Relaxed point defects in Mg10Ni3Pt27 (I4/m)

Each is one defect in a periodic cell, named by the atoms that it adds and removes. Nearby atoms may have rearranged, and its site needn't be the most stable one. Unless it was free, the lattice is the bulk crystal's, which may come from another functional.

One interstitial C atom (CMg20Ni6Pt54, net moment 1.6 μB), relaxed in r2SCAN with the lattice free:
81
Lattice="-6.178 -6.178 7.8304 -6.178 6.178 -7.8304 0 -24.7119 15.6607" pbc="T T T"
Pt -5.558 1.855 -3.932
Mg -6.177 -0.001 -1.952
Mg -9.911 1.226 -1.945
Pt -3.655 1.212 -1.932
Pt -5.565 -4.321 -0.007
Pt -6.811 -1.859 -0.007
Ni -10.561 -0.603 -0.007
Pt -4.264 -0.607 -0.007
Pt -9.89 -4.941 1.947
Pt -1.213 -3.658 1.918
Pt -4.939 -2.466 1.947
Mg -11.127 -2.445 1.931
Pt -6.177 -6.179 1.967
Mg -3.701 -4.936 1.961
Mg -7.42 -3.704 1.961
Pt -5.558 -10.501 3.918
Pt -10.498 -6.798 3.918
Pt -1.856 -5.561 3.918
Pt -9.266 -3.09 3.908
Pt -3.088 -3.09 3.908
Pt -6.782 -8.007 3.964
Pt -4.35 -6.784 3.964
Pt -8.005 -5.574 3.964
Pt -5.572 -4.352 3.964
Mg -6.177 -12.357 5.878
Mg -9.879 -11.114 5.855
Pt -3.712 -11.119 5.869
Mg -1.243 -9.882 5.855
Pt -7.391 -9.836 5.898
Pt -11.117 -8.644 5.869
Mg -4.949 -8.623 5.885
Mg -8.621 -7.407 5.885
Pt -2.521 -7.393 5.898
Ni -6.177 -6.179 5.93
Ni -5.575 -16.741 7.823
Pt -6.783 -14.271 7.823
Pt -10.496 -12.97 7.823
Pt -4.32 -12.991 7.823
Pt -8.034 -11.724 7.823
Pt -1.858 -11.745 7.823
Pt -5.571 -10.444 7.823
Pt -9.22 -9.223 7.823
Pt -3.134 -9.223 7.823
Ni -6.779 -7.973 7.823
C -6.177 -6.179 7.823
Ni -6.177 -18.535 9.717
Pt -9.833 -17.322 9.749
Pt -4.964 -14.879 9.749
Mg -3.733 -17.308 9.762
Mg -7.405 -16.091 9.762
Pt -1.237 -16.071 9.778
Mg -11.112 -14.833 9.792
Pt -8.642 -13.595 9.778
Mg -2.475 -13.601 9.792
Mg -6.177 -12.357 9.768
Pt -6.782 -20.363 11.683
Pt -10.498 -19.154 11.728
Pt -4.35 -19.14 11.683
Pt -8.005 -17.93 11.683
Pt -1.856 -17.917 11.728
Pt -5.572 -16.708 11.683
Pt -9.266 -15.446 11.739
Pt -3.088 -15.446 11.739
Pt -6.796 -14.214 11.728
Mg -1.227 -22.269 13.715
Pt -7.415 -22.249 13.699
Pt -11.142 -21.057 13.728
Mg -4.934 -21.011 13.685
Mg -8.653 -19.779 13.685
Pt -2.464 -19.773 13.699
Pt -6.177 -18.535 13.68
Pt -8.091 -24.107 15.654
Ni -1.793 -24.111 15.654
Pt -5.543 -22.856 15.654
Pt -9.312 -21.67 15.654
Pt -3.042 -21.67 15.654
Pt -6.789 -20.394 15.654
Pt -8.699 -25.927 17.579
Mg -2.443 -25.941 17.592
Mg -6.177 -24.713 17.599
Pt -6.796 -26.57 19.579
